Relaxed structures from a DFT study of a free-standing (110) film of 4 cation layers cut from rutile (P42/mnm) TiO2; 2×1 cell, with 5 H2O taken up on each face per 38 Å² cell

They can include metastable forms, forms that only their symmetry keeps from distorting, and reference structures, such as a clean host or a free molecule. Many lattices were held, and may come from another functional. Learned potentials proposed many of the starting structures, and made any amorphous part.

A film (20 H, 42 O and 16 Ti atoms), relaxed in r2SCAN+rVV10:
78
Lattice="5.9013 0 0 0 6.4826 0 0 0 31.7" pbc="T T F"
H 4.963 1.884 7.001
H 1.998 2.152 7.035
O 5.828 1.869 7.434
O 2.888 2.132 7.421
H 4.17 3.947 7.386
O 4.342 4.895 7.41
H 5.834 1.015 7.955
H 5.124 5.053 7.98
H 2.814 2.638 8.275
H 2.904 0.695 8.375
H 3.374 5.668 8.382
H 5.884 2.763 8.81
H 1.087 6.098 8.804
O 2.838 6.345 8.907
O 0.136 6.262 8.985
O 0.015 3.248 9.682
O 2.95 3.244 9.755
O 1.488 1.229 10.913
O 4.438 1.221 10.865
Ti 4.375 3.221 10.945
Ti 5.876 6.44 10.879
Ti 1.539 3.223 10.975
O 1.497 5.178 11.036
O 4.414 5.185 10.975
Ti 2.929 6.459 11.097
O 5.9 3.197 12.242
O 2.971 3.166 12.261
O 2.97 0.021 12.949
O 0.008 0.002 12.958
Ti 0.01 3.229 14.125
O 1.485 1.961 14.245
O 1.493 4.498 14.202
O 4.432 4.499 14.211
Ti 1.452 6.473 14.248
Ti 4.484 6.473 14.237
O 4.441 1.962 14.255
Ti 2.963 3.229 14.286
O 0.016 6.455 15.492
O 2.959 6.462 15.492
O 0.016 3.257 16.209
O 2.96 3.251 16.21
Ti 2.962 0.005 17.416
O 4.442 1.268 17.446
O 1.484 1.268 17.457
Ti 1.446 3.244 17.462
Ti 4.479 3.243 17.456
O 1.495 5.213 17.498
O 4.433 5.213 17.489
Ti 0.01 0.002 17.576
O 0.009 3.229 18.743
O 2.97 3.207 18.752
O 2.972 0.061 19.44
O 5.9 0.029 19.459
Ti 2.93 3.247 20.604
Ti 1.54 0.001 20.727
O 1.498 4.532 20.668
O 4.414 4.525 20.727
Ti 4.376 0.004 20.756
O 1.489 1.998 20.786
O 4.44 2.006 20.835
Ti 5.876 3.269 20.823
O 2.951 6.466 21.946
O 0.016 6.462 22.019
O 0.137 3.445 22.716
O 2.839 3.357 22.795
H 5.886 0.463 22.892
H 1.089 3.607 22.897
H 2.908 2.523 23.325
H 3.376 4.033 23.321
H 2.819 0.581 23.426
H 5.838 2.209 23.747
H 5.124 4.656 23.723
O 2.896 1.081 24.283
O 5.834 1.354 24.268
O 4.341 4.808 24.292
H 4.162 5.754 24.321
H 2.007 1.063 24.67
H 4.968 1.336 24.699

A film (20 H, 42 O and 16 Ti atoms), relaxed in r2SCAN+rVV10:
78
Lattice="5.9013 0 0 0 6.4826 0 0 0 31.7" pbc="T T F"
H 4.952 1.886 6.98
H 1.99 2.154 7.008
O 5.818 1.873 7.411
O 2.879 2.134 7.395
H 4.179 3.957 7.365
O 4.343 4.906 7.387
H 5.827 1.02 7.935
H 5.123 5.071 7.958
H 2.807 2.644 8.246
H 2.897 0.701 8.35
H 3.37 5.675 8.359
H 5.879 2.769 8.782
H 1.084 6.106 8.782
O 2.833 6.351 8.883
O 0.132 6.27 8.963
O 0.012 3.255 9.653
O 2.947 3.252 9.726
O 4.434 1.229 10.839
O 1.484 1.237 10.889
Ti 1.536 3.232 10.944
Ti 4.372 3.23 10.915
O 4.411 5.192 10.949
Ti 5.872 6.449 10.858
O 1.493 5.185 11.01
Ti 2.925 6.468 11.073
O 2.968 3.175 12.232
O 5.896 3.205 12.213
O 0.004 0.007 12.934
O 2.966 0.027 12.924
Ti 0.004 3.236 14.093
O 1.48 1.968 14.216
O 4.436 1.969 14.227
O 1.488 4.504 14.176
O 4.428 4.505 14.186
Ti 1.443 6.478 14.222
Ti 4.476 6.478 14.22
Ti 2.956 3.233 14.253
O 0.012 6.465 15.469
O 2.955 6.466 15.47
O 0.012 3.262 16.184
O 2.954 3.256 16.183
Ti 2.957 0.005 17.397
O 1.484 1.274 17.437
O 4.432 1.274 17.427
Ti 1.443 3.245 17.431
Ti 4.474 3.244 17.431
O 1.486 5.219 17.478
O 4.432 5.219 17.468
Ti 0.005 0.008 17.567
O 0.002 3.224 18.721
O 2.965 3.228 18.73
O 5.898 0.048 19.44
O 2.971 0.055 19.423
Ti 2.922 3.271 20.581
O 1.474 4.539 20.65
Ti 1.545 0.009 20.716
Ti 4.37 0.01 20.741
O 4.424 4.532 20.706
O 1.5 2.007 20.763
O 4.421 2.015 20.814
Ti 5.869 3.259 20.788
O 2.951 6.478 21.935
O 0.019 6.469 21.987
O 0.113 3.352 22.706
O 2.82 3.473 22.768
H 5.895 0.444 22.868
H 1.054 3.562 22.888
H 3.344 4.177 23.246
H 2.869 2.657 23.337
H 2.851 0.669 23.489
H 5.174 4.438 23.696
H 5.75 2.107 23.76
O 2.749 1.279 24.26
O 5.701 1.257 24.288
O 4.476 4.862 24.252
H 4.71 5.796 24.283
H 0.675 1.191 24.702
H 3.6 1.255 24.72

A film (20 H, 42 O and 16 Ti atoms), relaxed in r2SCAN+rVV10:
78
Lattice="5.9013 0 0 0 6.4826 0 0 0 31.7" pbc="T T F"
H 0.636 2.047 6.998
H 3.559 1.99 6.976
O 2.71 1.965 7.441
O 5.664 1.978 7.416
H 4.683 3.921 7.429
O 4.459 4.858 7.45
H 5.721 1.128 7.943
H 5.16 5.279 8.004
H 2.819 2.573 8.213
H 2.849 0.586 8.364
H 3.334 5.55 8.45
H 5.876 2.792 8.835
H 1.043 6.159 8.808
O 2.81 6.252 8.932
O 0.101 6.366 8.993
O 0.009 3.253 9.713
O 2.943 3.243 9.765
O 1.489 1.232 10.934
O 4.411 1.224 10.887
Ti 5.859 6.461 10.91
Ti 1.535 3.227 10.982
Ti 4.359 3.227 10.962
O 1.465 5.183 11.049
O 4.414 5.189 10.994
Ti 2.913 6.45 11.118
O 2.96 3.184 12.277
O 5.89 3.191 12.261
O 2.955 0.013 12.968
O 5.898 0.016 12.976
Ti 5.899 3.231 14.134
O 1.477 4.503 14.223
O 4.424 4.504 14.228
O 1.477 1.965 14.265
O 4.425 1.965 14.27
Ti 2.951 3.233 14.304
Ti 1.433 6.476 14.265
Ti 4.466 6.476 14.264
O 0.001 6.463 15.511
O 2.949 6.464 15.511
O 2.955 3.258 16.228
O 5.899 3.258 16.229
Ti 2.95 0.006 17.434
O 1.477 1.273 17.469
O 4.424 1.273 17.479
Ti 1.437 3.245 17.472
Ti 4.471 3.246 17.481
O 1.479 5.219 17.509
O 4.424 5.219 17.518
Ti 0.002 0.007 17.607
O 0.01 3.227 18.764
O 2.946 3.226 18.771
O 0.01 0.044 19.48
O 2.934 0.05 19.464
Ti 2.956 3.272 20.622
O 4.425 4.538 20.681
Ti 1.537 0.012 20.777
Ti 4.362 0.001 20.754
O 4.429 2.004 20.8
Ti 0.008 3.25 20.843
O 1.47 4.525 20.759
O 1.498 2.009 20.851
O 2.955 6.479 21.981
O 5.887 6.461 22.023
O 5.775 3.34 22.756
O 3.156 3.496 22.785
H 5.844 0.426 22.909
H 4.148 3.577 22.892
H 0.378 4.029 23.266
H 2.941 2.71 23.355
H 2.906 0.73 23.505
H 5.874 2.088 23.797
H 2.121 4.872 23.758
O 5.898 1.234 24.325
O 2.957 1.321 24.295
O 1.33 4.914 24.323
H 1.038 5.832 24.338
H 5.011 1.173 24.717
H 2.091 1.277 24.724

A film (20 H, 42 O and 16 Ti atoms), relaxed in r2SCAN+rVV10:
78
Lattice="5.9013 0 0 0 6.4826 0 0 0 32" pbc="T T F"
H 5.35 4.378 7.017
H 2.223 4.312 7.128
O 0.269 4.439 7.523
O 3.125 4.399 7.487
O 4.316 1.605 7.597
H 4.153 2.554 7.646
H 3.094 5.265 7.961
H 5.101 1.403 8.151
H 0.135 3.879 8.327
H 0.067 5.879 8.545
H 3.3 0.821 8.553
H 1.803 0.291 8.937
H 2.947 3.66 8.958
O 2.782 0.119 9.059
O 0.158 0.193 9.114
O 2.93 3.219 9.845
O 5.9 3.244 9.892
Ti 5.897 0.059 11.009
O 4.424 5.261 11.009
O 4.407 1.294 11.113
Ti 1.406 3.263 11.115
Ti 4.484 3.267 11.099
O 1.48 5.249 11.071
Ti 2.948 0.01 11.248
O 1.478 1.3 11.186
O 2.957 3.293 12.391
O 5.881 3.299 12.405
O 2.958 6.461 13.098
O 5.891 6.469 13.105
O 1.475 1.978 14.347
Ti 2.949 3.251 14.269
Ti 1.428 0.008 14.379
Ti 4.467 0.007 14.398
O 4.421 1.978 14.362
Ti 5.899 3.251 14.444
O 1.473 4.515 14.391
O 4.421 4.515 14.406
O 0.004 0.018 15.638
O 2.942 0.018 15.644
O 0.003 3.22 16.358
O 2.941 3.221 16.363
O 4.425 1.26 17.639
Ti 1.516 3.232 17.616
Ti 4.378 3.233 17.609
O 1.471 5.206 17.61
O 4.426 5.206 17.595
Ti 2.949 6.472 17.558
O 1.471 1.26 17.654
Ti 5.898 6.471 17.733
O 2.956 3.252 18.896
O 5.888 3.259 18.904
O 2.966 6.421 19.596
O 5.889 6.428 19.61
O 1.467 1.937 20.814
Ti 5.898 3.228 20.753
O 4.439 1.944 20.888
O 1.465 4.471 20.93
Ti 1.539 6.456 20.882
Ti 4.363 6.453 20.906
Ti 2.948 3.176 20.99
O 4.422 4.459 20.993
O 2.946 6.476 22.11
O 0.015 0.019 22.156
O 2.787 3.043 22.886
O 0.163 3.115 22.942
H 5.9 6.059 23.042
H 1.142 2.943 23.063
H 5.545 2.413 23.447
H 2.876 3.84 23.454
H 2.807 5.84 23.673
H 3.744 1.834 23.847
H 5.751 4.453 24.037
H 4.691 0.681 24.35
O 4.529 1.63 24.4
O 2.673 5.28 24.477
O 5.72 5.318 24.511
H 0.72 5.406 24.87
H 3.493 5.341 24.983

A film (20 H, 42 O and 16 Ti atoms), relaxed in r2SCAN+rVV10:
78
Lattice="5.9013 0 0 0 6.4826 0 0 0 32.2" pbc="T T F"
H 0.531 4.379 7.024
H 3.656 4.313 7.132
O 2.756 4.401 7.494
O 5.612 4.437 7.531
O 1.576 1.599 7.617
H 1.729 2.55 7.664
H 2.792 5.265 7.97
H 0.792 1.39 8.171
H 5.748 3.876 8.333
H 2.597 0.82 8.569
H 5.825 5.874 8.563
H 4.094 0.287 8.951
H 2.945 3.661 8.966
O 3.115 0.116 9.073
O 5.739 0.189 9.131
O 2.966 3.22 9.852
O 5.898 3.244 9.901
Ti 5.9 0.058 11.029
O 1.473 5.259 11.025
O 1.489 1.293 11.125
Ti 1.412 3.266 11.103
Ti 4.488 3.262 11.126
O 4.417 5.248 11.084
O 4.418 1.3 11.196
Ti 2.948 0.009 11.263
O 0.015 3.297 12.415
O 2.94 3.291 12.399
O 0.003 6.469 13.119
O 2.94 6.463 13.111
Ti 2.946 3.252 14.275
Ti 1.43 0.007 14.41
Ti 4.467 0.007 14.403
O 1.476 1.978 14.368
O 4.422 1.979 14.363
Ti 5.9 3.249 14.443
O 1.475 4.514 14.411
O 4.423 4.514 14.403
O 2.95 0.017 15.658
O 5.896 0.018 15.653
O 0.001 3.221 16.366
O 2.944 3.222 16.37
Ti 1.514 3.235 17.617
Ti 4.383 3.236 17.61
O 1.47 5.206 17.622
O 4.426 5.206 17.611
Ti 2.948 6.476 17.583
O 1.47 1.262 17.664
O 4.424 1.262 17.654
Ti 5.895 6.472 17.755
O 2.956 3.255 18.905
O 5.889 3.256 18.908
O 2.965 6.421 19.608
O 5.883 6.433 19.626
O 1.474 1.942 20.819
Ti 0.004 3.229 20.756
O 4.438 1.947 20.9
O 1.459 4.472 20.929
Ti 1.531 6.454 20.898
Ti 4.359 6.452 20.938
Ti 2.955 3.179 20.963
O 4.424 4.459 21.001
O 2.931 0 22.113
O 0.008 0.017 22.176
O 0.201 3.076 22.942
O 2.788 3.073 22.888
H 1.192 2.917 23.045
H 0.036 6.153 23.108
H 5.591 2.36 23.41
H 2.999 3.876 23.42
H 3.064 5.883 23.701
H 3.699 1.967 23.766
H 0.159 4.434 24.028
O 4.425 1.529 24.287
O 0.187 5.276 24.537
O 3.101 5.276 24.478
H 1.115 5.358 24.815
H 3.976 5.457 24.853
H 4.338 1.885 25.176

A film (20 H, 42 O and 16 Ti atoms), relaxed in r2SCAN+rVV10:
78
Lattice="5.9013 0 0 0 6.4826 0 0 0 32" pbc="T T F"
H 3.505 4.368 7.024
H 0.744 4.304 7.147
O 2.684 4.425 7.53
O 5.744 4.395 7.505
O 4.534 1.582 7.63
H 4.676 2.534 7.678
H 5.775 5.265 7.97
H 3.753 1.362 8.187
H 2.821 3.87 8.337
H 5.569 0.819 8.564
H 2.894 5.874 8.581
H 1.176 0.286 8.955
H 0.012 3.66 8.955
O 0.19 0.119 9.072
O 2.792 0.191 9.141
O 0.028 3.219 9.846
O 2.956 3.245 9.905
O 4.438 5.258 11.014
Ti 2.961 0.06 11.057
O 4.453 1.295 11.116
Ti 1.539 3.26 11.124
Ti 4.387 3.265 11.096
O 1.472 5.246 11.084
Ti 0.011 0.005 11.235
O 1.475 1.302 11.197
O 2.978 3.299 12.413
O 5.897 3.291 12.4
O 2.973 6.47 13.102
O 5.895 6.464 13.102
O 1.484 1.979 14.348
Ti 0.009 3.242 14.313
Ti 1.453 0.007 14.428
Ti 4.378 0.007 14.369
O 4.428 1.98 14.366
Ti 2.963 3.259 14.382
O 1.484 4.517 14.39
O 4.428 4.516 14.409
O 0.015 0.019 15.641
O 2.946 0.02 15.65
O 0.015 3.224 16.361
O 2.946 3.224 16.352
O 4.428 1.264 17.636
Ti 1.452 3.237 17.574
Ti 4.377 3.238 17.632
O 1.485 5.21 17.611
O 4.429 5.211 17.593
Ti 2.957 6.476 17.619
O 1.484 1.265 17.654
Ti 0.003 6.476 17.688
O 2.973 3.256 18.9
O 5.895 3.263 18.901
O 2.977 6.428 19.589
O 5.897 6.435 19.602
O 1.475 1.942 20.805
Ti 0.006 3.239 20.766
O 4.454 1.95 20.886
Ti 2.956 3.185 20.945
O 1.473 4.48 20.917
Ti 1.536 6.467 20.876
Ti 4.384 6.464 20.907
O 4.437 4.468 20.988
O 2.954 6.481 22.096
O 0.027 0.025 22.156
O 0.19 3.126 22.93
O 2.791 3.052 22.861
H 1.176 2.958 23.046
H 0.013 6.066 23.046
H 5.569 2.426 23.438
H 2.895 3.851 23.421
H 2.823 5.856 23.664
H 3.753 1.881 23.815
H 5.778 4.462 24.032
H 4.678 0.71 24.324
O 4.535 1.661 24.371
O 2.688 5.302 24.471
O 5.747 5.331 24.497
H 0.748 5.422 24.854
H 3.509 5.358 24.976
